Relaxed structures: F-43m GaSb(110) on Fd-3m C(110)

1 cell of GaSb(110) on 3 of C(110), with [1-10] along [1-1-2]; the film is strained by +0.9% and +0.9% in the plane and −0.4% along its normal. The learned potential PET-MAD placed the film on the substrate, for up to three pairs of terminations. DFT then relaxed up to 6 Å on each side of the interface, with the rest of the substrate held and the rest of the film rigid, and the same atoms of each slab alone.

The interface (66 C, 11 Ga, 6 H and 11 Sb atoms), relaxed in r2SCAN+rVV10:
94
Lattice="2.5165 3.5588 0 -5.0329 3.5588 0 0 0 50.4" pbc="T T F"
H -0.001 1.197 6.747
H -3.775 3.25 6.747
H -1.259 3.25 6.747
H 1.258 3.25 6.747
H -2.518 4.755 6.747
H -0.001 4.755 6.747
C -2.517 1.797 7.658
C 0 1.797 7.658
C -1.258 2.65 7.658
C 1.258 2.65 7.658
C -2.517 5.356 7.658
C -1.258 6.209 7.658
C 0 0.886 8.887
C -3.775 3.561 8.886
C -1.259 3.561 8.886
C 1.258 3.561 8.886
C -2.517 4.444 8.887
C 0 4.444 8.887
C 0 1.778 10.143
C -1.259 2.669 10.142
C 1.258 2.669 10.142
C -2.516 5.337 10.143
C 0 5.337 10.143
C -1.259 6.228 10.142
C 0 0.89 11.397
C -3.775 3.559 11.397
C -1.258 3.559 11.397
C 1.258 3.559 11.397
C -2.517 4.449 11.397
C 0 4.449 11.397
C -2.516 1.779 12.655
C 0 1.779 12.655
C -3.775 2.669 12.655
C -1.258 2.669 12.655
C 1.258 2.669 12.655
C -2.517 5.338 12.655
C 0 0.89 13.913
C -3.775 3.559 13.913
C -1.258 3.559 13.913
C 1.258 3.559 13.913
C -2.517 4.449 13.913
C 0 4.449 13.913
C -2.516 1.779 15.172
C 0 1.779 15.172
C -3.775 2.669 15.172
C -1.258 2.669 15.172
C 1.258 2.669 15.172
C -2.517 5.338 15.172
C 0 0.89 16.43
C -3.775 3.559 16.43
C -1.258 3.559 16.43
C 1.258 3.559 16.43
C -2.517 4.449 16.43
C 0 4.449 16.43
C -2.52 1.785 17.688
C 0.002 1.784 17.679
C -1.257 2.672 17.698
C 1.255 2.671 17.682
C -2.517 5.334 17.696
C -1.259 6.224 17.692
C -0.001 0.858 18.938
C 1.247 3.577 18.922
C -0.005 4.469 18.946
C -3.779 3.545 18.953
C -1.253 3.565 18.971
C -2.523 4.443 18.985
C 0.013 1.803 20.099
C -2.502 1.798 20.244
C 1.218 2.703 20.16
C -2.568 5.399 20.226
C -1.258 6.183 20.234
C -1.222 2.617 20.251
Ga 0.026 3.796 21.468
Sb -3.73 4.187 21.743
Sb -0.337 4.066 24.024
Ga -2.822 3.153 24.09
Ga 0.948 3.188 26.167
Sb -4.123 4.101 26.164
Ga -2.852 3.195 28.298
Sb -0.344 4.09 28.298
Ga 0.923 3.195 30.45
Sb -4.119 4.09 30.45
Ga -2.852 3.195 32.602
Sb -0.344 4.09 32.602
Ga 0.923 3.195 34.755
Sb -4.119 4.09 34.754
Ga -2.852 3.195 36.906
Sb -0.344 4.09 36.906
Ga 0.935 3.188 39.045
Sb -4.099 4.078 39.075
Sb -0.36 4.101 41.181
Ga -2.873 3.212 41.294
Ga 1.289 2.925 42.846
Sb -3.96 3.969 43.613

The strained slab of F-43m GaSb(110) alone (11 Ga and 11 Sb atoms), relaxed in r2SCAN+rVV10:
22
Lattice="2.5165 3.5588 0 -5.0329 3.5588 0 0 0 35.84" pbc="T T F"
Sb -4.041 3.96 6.91
Ga 1.207 2.916 7.674
Ga -2.955 3.206 9.229
Sb -0.442 4.096 9.336
Sb -4.187 4.075 11.447
Ga 0.849 3.184 11.475
Ga -2.936 3.191 13.615
Sb -0.429 4.086 13.615
Ga 0.839 3.191 15.767
Sb -4.203 4.085 15.767
Ga -2.936 3.191 17.919
Sb -0.429 4.086 17.919
Ga 0.839 3.191 20.071
Sb -4.203 4.085 20.071
Ga -2.936 3.191 22.223
Sb -0.429 4.086 22.223
Ga 0.851 3.183 24.362
Sb -4.184 4.074 24.391
Sb -0.444 4.097 26.498
Ga -2.957 3.207 26.611
Ga 1.205 2.92 28.162
Sb -4.044 3.964 28.93
